Relaxed structures: Fm-3m Pd(100) on I4/mmm Pt2Si(112)

6 cells of Pd(100) on 2 of Pt2Si(112), with [011] along [1-10]; the film is strained by +1.0% and −1.4% in the plane and +0.4% along its normal. The learned potential PET-MAD placed the film on the substrate, for up to three pairs of terminations. DFT then relaxed up to 6 Å on each side of the interface, with the rest of the substrate held and the rest of the film rigid, and the same atoms of each slab alone.

The interface (Pd36Pt24Si12), relaxed in r2SCAN+rVV10:
72
Lattice="0 5.569 0 -8.1529 0 0 0 0 35.84" pbc="T T F"
Si -5.739 2.789 6.98
Si -1.663 2.789 6.98
Pt -7.777 1.43 7.094
Pt -3.7 1.43 7.094
Pt -7.776 4.143 7.097
Pt -3.699 4.143 7.097
Si -7.79 0.004 8.985
Si -3.714 0.004 8.985
Pt -5.748 1.387 9.051
Pt -1.672 1.387 9.051
Pt -5.749 4.186 9.054
Pt -1.672 4.186 9.054
Pt -7.819 1.393 11.045
Pt -3.742 1.393 11.045
Si -5.783 2.785 11.038
Si -1.706 2.785 11.038
Pt -7.819 4.177 11.045
Pt -3.743 4.177 11.045
Si -3.746 0 13.02
Pt -5.805 1.389 13.046
Pt -1.687 1.389 13.046
Pt -5.806 4.18 13.046
Pt -1.687 4.18 13.046
Si -7.822 0 13.088
Pt -3.748 1.408 14.968
Pt -3.748 4.16 14.968
Pt -7.826 1.381 15.119
Si -5.813 2.784 15.07
Si -1.685 2.784 15.072
Pt -7.826 4.186 15.12
Si -3.752 0.001 16.943
Pt -5.7 1.406 17.033
Pt -1.803 1.406 17.035
Pt -5.698 4.159 17.035
Pt -1.805 4.16 17.036
Si -7.827 5.568 17.219
Pd -3.751 2.774 18.763
Pd -6.525 2.78 19.233
Pd -0.974 2.781 19.232
Pd -6.507 5.564 19.241
Pd -3.748 5.559 19.19
Pd -0.99 5.566 19.242
Pd -5.082 1.415 21.125
Pd -2.416 1.416 21.124
Pd -5.082 4.141 21.125
Pd -2.416 4.142 21.125
Pd -7.825 1.392 21.203
Pd -7.825 4.168 21.203
Pd -6.454 2.779 23.119
Pd -3.749 2.778 23.124
Pd -1.044 2.779 23.119
Pd -6.452 5.563 23.109
Pd -3.749 5.563 23.088
Pd -1.046 5.564 23.109
Pd -7.825 1.386 25.053
Pd -5.108 1.386 25.053
Pd -2.39 1.386 25.053
Pd -7.825 4.171 25.053
Pd -5.108 4.171 25.053
Pd -2.39 4.171 25.053
Pd -6.467 2.778 26.99
Pd -3.75 2.778 26.99
Pd -1.032 2.778 26.99
Pd -6.467 5.563 26.99
Pd -3.75 5.563 26.99
Pd -1.032 5.563 26.99
Pd -7.825 1.386 28.915
Pd -5.107 1.386 28.915
Pd -2.39 1.386 28.915
Pd -7.825 4.171 28.915
Pd -5.107 4.171 28.915
Pd -2.39 4.171 28.915

The strained slab of Fm-3m Pd(100) alone (Pd36), relaxed in r2SCAN+rVV10:
36
Lattice="0 5.569 0 -8.1529 0 0 0 0 23.04" pbc="T T F"
Pd -6.465 2.781 6.691
Pd -3.749 2.778 6.689
Pd -1.03 2.775 6.69
Pd -6.463 5.566 6.691
Pd -3.745 5.563 6.689
Pd -1.027 5.563 6.689
Pd -7.825 1.386 8.616
Pd -5.108 1.386 8.616
Pd -2.39 1.383 8.615
Pd -7.826 4.17 8.616
Pd -5.108 4.17 8.617
Pd -2.39 4.168 8.614
Pd -6.467 2.778 10.554
Pd -3.75 2.776 10.554
Pd -1.032 2.776 10.553
Pd -6.468 5.562 10.553
Pd -3.75 5.561 10.553
Pd -1.033 5.561 10.553
Pd -7.827 1.384 12.488
Pd -5.109 1.384 12.488
Pd -2.392 1.384 12.488
Pd -7.827 4.168 12.488
Pd -5.109 4.168 12.488
Pd -2.392 4.168 12.488
Pd -6.468 2.775 14.426
Pd -3.751 2.775 14.426
Pd -1.033 2.775 14.426
Pd -6.468 5.56 14.426
Pd -3.751 5.56 14.426
Pd -1.033 5.56 14.426
Pd -7.826 1.384 16.351
Pd -5.109 1.384 16.351
Pd -2.391 1.384 16.351
Pd -7.826 4.168 16.351
Pd -5.109 4.168 16.351
Pd -2.391 4.168 16.351
